Relaxed structures from a DFT study of the reaction O-H* + SiMe3(NHSiMe3) → O-SiMe3* + SiMe3(NH2) (first ligand exchange) on α-cristobalite SiO2(101) with 4.9 single silanols per nm²

They can include metastable forms and reference structures, such as a clean host or a free molecule. Learned potentials proposed many of the starting structures, and made any amorphous part.

A slab (C3H24O64Si33), relaxed in r2SCAN+rVV10 with the first 40 atoms held:
124
Lattice="12.8567 0 0 -2.0524 12.6918 0 0 0 27.5" pbc="T T F"
H 7.08 2.814 6
H 3.353 5.987 6
H -0.375 9.16 6
H 8.755 12.333 6
H 1.73 0.184 6.474
H 10.859 3.357 6.474
H 7.132 6.53 6.474
H 3.405 9.703 6.474
O 5.86 1.102 7.332
O 2.133 4.275 7.332
O 11.262 7.448 7.332
O 7.535 10.621 7.332
Si 6.589 2.542 7.355
Si 2.862 5.715 7.355
Si -0.866 8.888 7.355
Si 8.264 12.061 7.355
Si 2.254 0.295 7.843
O 9.267 0.518 7.773
Si 11.383 3.467 7.843
O 5.539 3.691 7.773
Si 7.656 6.64 7.843
O 1.812 6.864 7.773
Si 3.929 9.813 7.843
O 10.941 10.037 7.773
O 0 2.816 7.898
O 9.129 5.989 7.898
O 5.402 9.162 7.898
O 1.675 12.335 7.898
Si 5.232 0.017 8.345
O 2.383 1.84 8.29
Si 1.505 3.19 8.345
O 11.512 5.013 8.29
Si 10.634 6.363 8.345
O 7.785 8.186 8.29
Si 6.907 9.536 8.345
O 4.058 11.358 8.29
O 7.806 2.577 8.414
O 4.078 5.75 8.414
O 0.351 8.923 8.414
O 9.481 12.096 8.414
Si 9.107 1.721 8.849
O 10.408 2.677 8.863
Si 5.378 4.891 8.852
O 6.679 5.848 8.863
Si 1.65 8.064 8.853
O 2.952 9.02 8.864
Si 10.78 11.238 8.854
O -0.774 12.194 8.864
O 5.252 0.66 9.822
O 1.526 3.834 9.823
O 10.66 7.013 9.819
O 6.894 10.168 9.832
O 8.932 1.15 10.35
O 5.192 4.297 10.343
O 1.455 7.487 10.35
O 10.59 10.671 10.356
O 0.06 2.186 11.244
O 9.155 5.39 11.226
O 1.733 11.699 11.242
Si 4.573 0.423 11.26
Si 0.849 3.601 11.263
Si 9.97 6.789 11.253
O 5.44 8.56 11.318
Si 6.238 9.968 11.293
O 3.552 1.635 11.58
O -0.166 4.812 11.589
O 8.972 8.014 11.573
O 5.249 11.2 11.629
Si 9.399 1.402 11.879
Si 5.657 4.529 11.878
Si 1.924 7.698 11.887
Si 11.06 10.888 11.892
O 7.13 3.924 12.147
O 3.386 7.075 12.14
O -0.326 10.278 12.142
O 10.857 0.777 12.166
O 9.532 2.975 12.218
O 5.773 6.1 12.214
O 2.047 9.267 12.251
O -1.679 12.456 12.261
O 5.723 0.454 12.393
Si 12.409 1.146 12.387
O 2.007 3.618 12.394
Si 8.672 4.333 12.363
O 11.122 6.788 12.389
Si 4.929 7.464 12.407
O 7.424 9.99 12.395
Si 1.224 10.647 12.372
Si 3.331 2.752 12.735
Si -0.409 5.929 12.739
Si 8.737 9.116 12.74
O 8.324 0.668 12.834
O 4.601 3.748 12.826
O 0.856 6.93 12.834
O 10.009 10.111 12.845
Si 5.021 12.331 12.77
O -0.208 1.826 13.85
O 8.909 5.007 13.83
O 1.463 11.322 13.841
O 5.111 8.041 13.911
O 2.991 2.013 14.148
O 8.4 8.364 14.145
H 0.701 1.789 14.179
H 9.82 4.976 14.155
O -0.763 5.198 14.152
H 6.017 8.187 14.209
H 2.349 11.201 14.204
O 4.78 11.652 14.204
H 3.357 1.132 14.281
H -0.377 4.331 14.314
H 8.728 7.465 14.263
H 7.739 12.034 14.965
H 7.425 10.352 15.406
H 7.666 1.534 15.721
C 7.23 11.389 15.687
Si 5.411 11.761 15.747
H 4.56 9.514 16.288
C 7.158 0.803 16.354
H 6.092 1.044 16.353
C 4.477 10.502 16.744
H 7.692 11.557 16.663
H 3.414 10.751 16.811
H 7.525 0.937 17.374
H 4.861 10.438 17.765

A slab (C3H24O64Si33), relaxed in r2SCAN+rVV10 with the first 40 atoms held:
124
Lattice="12.8567 0 0 -2.0524 12.6918 0 0 0 27.5" pbc="T T F"
H 7.08 2.814 6
H 3.353 5.987 6
H -0.375 9.16 6
H 8.755 12.333 6
H 1.73 0.184 6.474
H 10.859 3.357 6.474
H 7.132 6.53 6.474
H 3.405 9.703 6.474
O 5.86 1.102 7.332
O 2.133 4.275 7.332
O 11.262 7.448 7.332
O 7.535 10.621 7.332
Si 6.589 2.542 7.355
Si 2.862 5.715 7.355
Si -0.866 8.888 7.355
Si 8.264 12.061 7.355
Si 2.254 0.294 7.843
O 9.266 0.518 7.774
Si 11.383 3.467 7.843
O 5.539 3.691 7.774
Si 7.656 6.64 7.843
O 1.812 6.864 7.774
Si 3.929 9.813 7.843
O 10.942 10.037 7.774
O 0 2.816 7.898
O 9.129 5.989 7.898
O 5.402 9.162 7.898
O 1.675 12.335 7.898
Si 5.232 0.017 8.345
O 2.383 1.84 8.29
Si 1.505 3.19 8.345
O 11.512 5.013 8.29
Si 10.634 6.363 8.345
O 7.785 8.186 8.29
Si 6.907 9.536 8.345
O 4.058 11.358 8.29
O 7.806 2.577 8.414
O 4.078 5.75 8.414
O 0.351 8.923 8.414
O 9.48 12.096 8.414
Si 10.774 11.237 8.848
Si 9.108 1.719 8.853
O 10.408 2.677 8.864
Si 5.378 4.894 8.853
O 6.681 5.848 8.863
Si 1.65 8.065 8.853
O 2.952 9.02 8.864
O -0.775 12.188 8.866
O 5.255 0.63 9.84
O 1.525 3.821 9.83
O 10.666 7.009 9.821
O 6.93 10.182 9.821
O 10.525 10.654 10.332
O 8.935 1.15 10.354
O 5.193 4.333 10.358
O 1.46 7.488 10.351
O 9.221 5.328 11.219
O 5.473 8.52 11.231
Si 4.608 0.401 11.3
O 0.107 2.136 11.261
Si 0.87 3.564 11.277
Si 9.995 6.749 11.258
Si 6.264 9.935 11.264
O 1.734 11.699 11.293
O 3.618 1.636 11.63
O -0.155 4.764 11.624
O 8.964 7.942 11.597
O 5.251 11.141 11.612
Si 9.414 1.358 11.889
Si 5.682 4.55 11.888
Si 1.935 7.699 11.884
Si 11.049 10.825 11.851
O -0.342 10.171 11.989
O 10.884 0.741 12.139
O 7.152 3.932 12.124
O 3.41 7.091 12.126
O 9.535 2.925 12.265
O 5.798 6.115 12.271
O 2.041 9.26 12.277
O -1.66 12.383 12.251
O 5.767 0.402 12.429
Si 12.438 1.082 12.384
O 2.032 3.595 12.404
Si 8.7 4.3 12.366
O 11.153 6.766 12.389
Si 4.951 7.486 12.37
O 7.429 9.937 12.386
Si 1.168 10.619 12.361
Si 8.738 9.063 12.746
O 8.352 0.596 12.832
Si 3.374 2.766 12.762
O 4.635 3.774 12.845
Si -0.383 5.907 12.75
O 0.891 6.901 12.832
O 10.021 10.046 12.832
Si 5.058 12.253 12.781
O 8.918 5.002 13.823
O 5.146 8.19 13.83
O 1.265 11.274 13.823
O -0.178 1.73 13.86
H 0.735 1.707 14.178
O 3.036 2.081 14.201
H 9.812 4.935 14.184
O -0.733 5.222 14.186
H 6.047 8.183 14.181
O 8.395 8.338 14.162
H 4.858 10.578 14.237
O 4.898 11.54 14.225
H 8.725 7.441 14.29
H -0.281 4.403 14.413
H 3.63 1.394 14.517
H 1.315 8.392 15.124
H -1.259 10.034 15.179
H 2.89 9.145 15.367
Si 1.072 10.839 15.418
H -1.226 11.757 15.548
C 1.845 9.167 15.684
C -0.753 10.798 15.775
H 2.948 12.318 16.034
H 3.444 0.409 16.406
C 1.936 12.153 16.413
H 1.811 8.89 16.74
H -0.945 10.575 16.827
H 2.022 11.854 17.461

A slab (C3H24O64Si33), relaxed in r2SCAN+rVV10 with the first 40 atoms held:
124
Lattice="12.8567 0 0 -2.0524 12.6918 0 0 0 27.5" pbc="T T F"
H 7.08 2.814 6
H 3.353 5.987 6
H -0.375 9.16 6
H 8.755 12.333 6
H 1.73 0.184 6.474
H 10.859 3.357 6.474
H 7.132 6.53 6.474
H 3.405 9.703 6.474
O 5.86 1.102 7.332
O 2.133 4.275 7.332
O 11.262 7.448 7.332
O 7.535 10.621 7.332
Si 6.589 2.542 7.355
Si 2.862 5.715 7.355
Si -0.866 8.888 7.355
Si 8.264 12.061 7.355
Si 2.254 0.294 7.843
O 9.266 0.518 7.774
Si 11.383 3.467 7.843
O 5.539 3.691 7.774
Si 7.656 6.64 7.843
O 1.812 6.864 7.774
Si 3.929 9.813 7.843
O 10.942 10.037 7.774
O 0 2.816 7.898
O 9.129 5.989 7.898
O 5.402 9.162 7.898
O 1.675 12.335 7.898
Si 5.232 0.017 8.345
O 2.383 1.84 8.29
Si 1.505 3.19 8.345
O 11.512 5.013 8.29
Si 10.634 6.363 8.345
O 7.785 8.186 8.29
Si 6.907 9.536 8.345
O 4.058 11.358 8.29
O 7.806 2.577 8.414
O 4.078 5.75 8.414
O 0.351 8.923 8.414
O 9.48 12.096 8.414
Si 10.777 11.239 8.845
Si 9.108 1.719 8.851
O 10.408 2.677 8.863
Si 5.377 4.894 8.855
O 6.68 5.848 8.864
Si 1.647 8.064 8.851
O 2.952 9.018 8.866
O -0.772 12.189 8.866
O 5.239 0.619 9.848
O 1.548 3.845 9.815
O 10.648 7.009 9.824
O 6.952 10.162 9.828
O 8.943 1.137 10.349
O 1.423 7.49 10.343
O 10.547 10.661 10.332
O 5.19 4.333 10.359
O 0.16 2.122 11.209
Si 4.649 0.392 11.332
Si 0.898 3.562 11.257
O 9.239 5.345 11.271
Si 10.017 6.764 11.286
O 5.485 8.526 11.271
Si 6.31 9.921 11.282
O 1.823 11.662 11.38
O -0.154 4.732 11.611
O 5.308 11.145 11.605
O 3.634 1.595 11.695
O 9.004 7.963 11.657
Si 11.096 10.841 11.84
Si 9.465 1.358 11.868
Si 5.702 4.532 11.885
Si 1.949 7.637 11.866
O 3.429 7.017 12.002
O -0.301 10.16 11.966
O 10.939 0.74 12.094
O 7.169 3.897 12.087
O 9.571 2.923 12.236
O -1.588 12.399 12.234
Si 12.49 1.088 12.346
O 5.815 6.092 12.292
O 2.065 9.189 12.314
O 5.845 0.422 12.421
O 2.062 3.597 12.376
Si 8.708 4.282 12.377
O 11.208 6.768 12.38
Si 4.945 7.449 12.359
O 7.467 9.921 12.407
Si 1.208 10.558 12.381
O 8.434 0.582 12.841
Si 3.386 2.769 12.785
Si -0.363 5.866 12.751
O 0.936 6.83 12.835
Si 8.808 9.099 12.802
O 10.072 10.105 12.843
Si 5.126 12.257 12.764
O 4.667 3.749 12.854
O -0.146 1.771 13.811
O 8.841 4.906 13.869
O 5.123 8.052 13.858
O 1.286 11.207 13.875
H 4.927 8.985 14.002
H 0.758 1.744 14.155
O 3.005 2.16 14.245
H 9.732 5.077 14.197
O -0.713 5.159 14.173
O 4.959 11.483 14.165
H -0.406 4.254 14.301
O 8.687 8.47 14.285
H 7.987 7.828 14.436
H 0.891 10.7 14.588
H 3.661 1.629 14.71
H 5.777 1.37 15.319
H 4.575 0.051 15.409
Si 4.763 11.866 15.771
C 5.475 0.472 15.867
H 8.734 0.717 15.91
H 3.329 9.889 16.137
H 7.169 11.756 16.286
C 6.379 12.497 16.429
H 5.008 9.526 16.537
C 4.232 10.292 16.603
H 5.248 0.762 16.894
H 8.369 0.029 17.497
H 4.017 10.451 17.662

A molecule (C3H11NSi), relaxed in r2SCAN+rVV10:
16
C3H11NSi
H -1.438 -0.415 -2.039
C -0.032 -1.109 1.463
Si -0.096 -0.073 -0.088
C 1.507 -0.154 -1.041
C -0.418 1.711 0.391
N -1.318 -0.762 -1.1
H -0.989 -1.091 1.99
H 0.725 -0.735 2.156
H 0.204 -2.149 1.233
H 1.777 -1.187 -1.271
H 1.432 0.388 -1.987
H 2.327 0.293 -0.475
H -1.363 1.812 0.931
H -0.474 2.355 -0.49
H 0.374 2.103 1.035
H -2.219 -0.987 -0.706
